Relaxed surfaces of Mn11As4Te5 (Cmme)

Miller indices refer to the conventional cell with roughly a = 54.3 Å, b = 6.0 Å, c = 5.9 Å. A slab's termination, or an adsorbate's site, needn't be the most stable one. Unless it was free, the lattice is the bulk crystal's, which may come from another functional.

A (001) slab (16 As, 44 Mn and 20 Te atoms), relaxed in r2SCAN+rVV10 with the first 22 atoms held:
80
Lattice="6.0281 0 0 3.014 27.0669 0 0 0 26.0573" pbc="T T F"
As 4.521 9.224 11.546
As 1.507 12.095 11.549
As 4.521 14.972 11.549
As 7.535 17.843 11.546
Te 1.507 0 11.711
Te 4.521 3.119 11.711
Te 1.507 6.233 11.722
Te 4.521 20.834 11.722
Te 7.535 23.948 11.711
Mn 3.014 10.662 13.029
Mn 6.028 10.662 13.029
Mn 3.014 16.405 13.029
Mn 6.028 16.405 13.029
Te 4.521 0 14.346
Te 1.507 3.119 14.347
Te 4.521 6.233 14.335
Te 7.535 20.834 14.335
Te 4.521 23.948 14.347
As 1.507 9.224 14.511
As 4.521 12.095 14.508
As 7.535 14.972 14.508
As 4.521 17.843 14.511
Mn 1.516 12.075 8.267
Mn 4.512 14.992 8.267
Te 4.521 0 8.427
Te 1.507 3.138 8.431
Te 4.522 6.283 8.428
Te 7.534 20.784 8.428
Te 4.521 23.929 8.431
As 1.516 9.435 8.578
As 4.514 12.285 8.556
As 7.542 14.781 8.556
As 4.512 17.632 8.578
Mn 6.081 7.848 10.029
Mn 2.959 7.85 10.016
Mn 3.069 19.217 10.016
Mn 5.975 19.219 10.029
Mn 3.012 1.564 10.066
Mn 6.03 1.564 10.066
Mn 3.023 4.701 10.068
Mn 6.02 4.7 10.068
Mn 3.094 10.69 10.113
Mn 5.97 10.722 10.057
Mn 6.086 16.345 10.057
Mn 2.934 16.377 10.113
Mn 3.005 22.366 10.068
Mn 6.036 22.366 10.068
Mn 3.016 25.503 10.066
Mn 6.026 25.503 10.066
Mn 3.014 13.533 10.183
Mn 6.028 13.533 10.268
Mn 3.014 13.533 15.79
Mn 6.108 10.69 15.944
Mn 6.028 13.533 15.874
Mn 5.948 16.377 15.944
Mn 3.016 1.564 15.992
Mn 6.026 1.564 15.991
Mn 3.006 4.7 15.989
Mn 6.037 4.701 15.989
Mn 3.067 7.848 16.028
Mn 5.973 7.85 16.041
Mn 2.956 10.722 16.001
Mn 3.072 16.345 16.001
Mn 2.961 19.219 16.028
Mn 6.083 19.217 16.041
Mn 3.022 22.366 15.989
Mn 6.019 22.366 15.989
Mn 3.012 25.503 15.992
Mn 6.03 25.503 15.991
As 4.53 9.435 17.479
As 1.5 12.285 17.501
As 4.528 14.781 17.501
As 7.526 17.632 17.479
Te 1.507 0 17.63
Te 4.521 3.138 17.626
Te 1.508 6.283 17.63
Te 4.52 20.784 17.63
Te 7.535 23.929 17.626
Mn 4.531 12.075 17.79
Mn 7.525 14.992 17.79

A (001) slab (16 As, 44 Mn and 20 Te atoms, net moment 0.5 μB), relaxed in r2SCAN+rVV10 with the first 40 atoms held:
80
Lattice="6.0281 0 0 3.014 27.0669 0 0 0 24.7506" pbc="T T F"
Mn 3.014 1.559 10.084
Mn 6.028 1.559 10.084
Mn 3.014 4.68 10.084
Mn 6.028 4.68 10.084
Mn 3.014 7.77 10.084
Mn 6.028 7.77 10.084
Mn 3.014 10.659 10.084
Mn 6.028 10.659 10.084
Mn 3.014 13.533 10.084
Mn 6.028 13.533 10.084
Mn 3.014 16.408 10.084
Mn 6.028 16.408 10.084
Mn 3.014 19.297 10.084
Mn 6.028 19.297 10.084
Mn 3.014 22.387 10.084
Mn 6.028 22.387 10.084
Mn 3.014 25.508 10.084
Mn 6.028 25.508 10.084
As 4.521 9.224 11.546
As 1.507 12.095 11.549
As 4.521 14.972 11.549
As 7.535 17.843 11.546
Te 1.507 0 11.711
Te 4.521 3.119 11.711
Te 1.507 6.233 11.722
Te 4.521 20.834 11.722
Te 7.535 23.948 11.711
Mn 3.014 10.662 13.029
Mn 6.028 10.662 13.029
Mn 3.014 16.405 13.029
Mn 6.028 16.405 13.029
Te 4.521 0 14.346
Te 1.507 3.119 14.347
Te 4.521 6.233 14.335
Te 7.535 20.834 14.335
Te 4.521 23.948 14.347
As 1.507 9.224 14.511
As 4.521 12.095 14.508
As 7.535 14.972 14.508
As 4.521 17.843 14.511
Mn 3.042 10.568 7.414
Mn 2.986 16.499 7.414
Mn 7.227 12.293 8.077
Mn 4.829 14.774 8.077
Te 4.521 0 8.439
Te 1.507 3.123 8.44
Te 4.521 6.236 8.426
Te 7.535 20.831 8.426
Te 4.521 23.944 8.44
As 4.558 12.135 8.514
As 7.498 14.932 8.514
As 1.479 9.193 8.616
As 4.549 17.874 8.616
Mn 3.014 13.533 15.913
Mn 6.028 13.533 15.914
Mn 3.014 1.561 15.991
Mn 6.028 1.561 15.991
Mn 3.017 4.682 15.987
Mn 6.025 4.682 15.987
Mn 3.008 7.753 15.964
Mn 6.032 7.754 15.965
Mn 3.039 10.64 15.964
Mn 6.002 10.639 15.966
Mn 2.989 16.426 15.964
Mn 6.054 16.428 15.966
Mn 3.02 19.314 15.964
Mn 6.025 19.313 15.965
Mn 3.011 22.385 15.987
Mn 6.031 22.385 15.987
Mn 3.014 25.506 15.991
Mn 6.028 25.506 15.991
As 1.507 12.09 17.186
As 4.521 14.977 17.186
As 4.519 9.219 17.266
As 7.537 17.848 17.266
Te 1.507 0 17.631
Te 4.521 3.117 17.629
Te 1.507 6.225 17.629
Te 4.521 20.842 17.629
Te 7.535 23.95 17.629
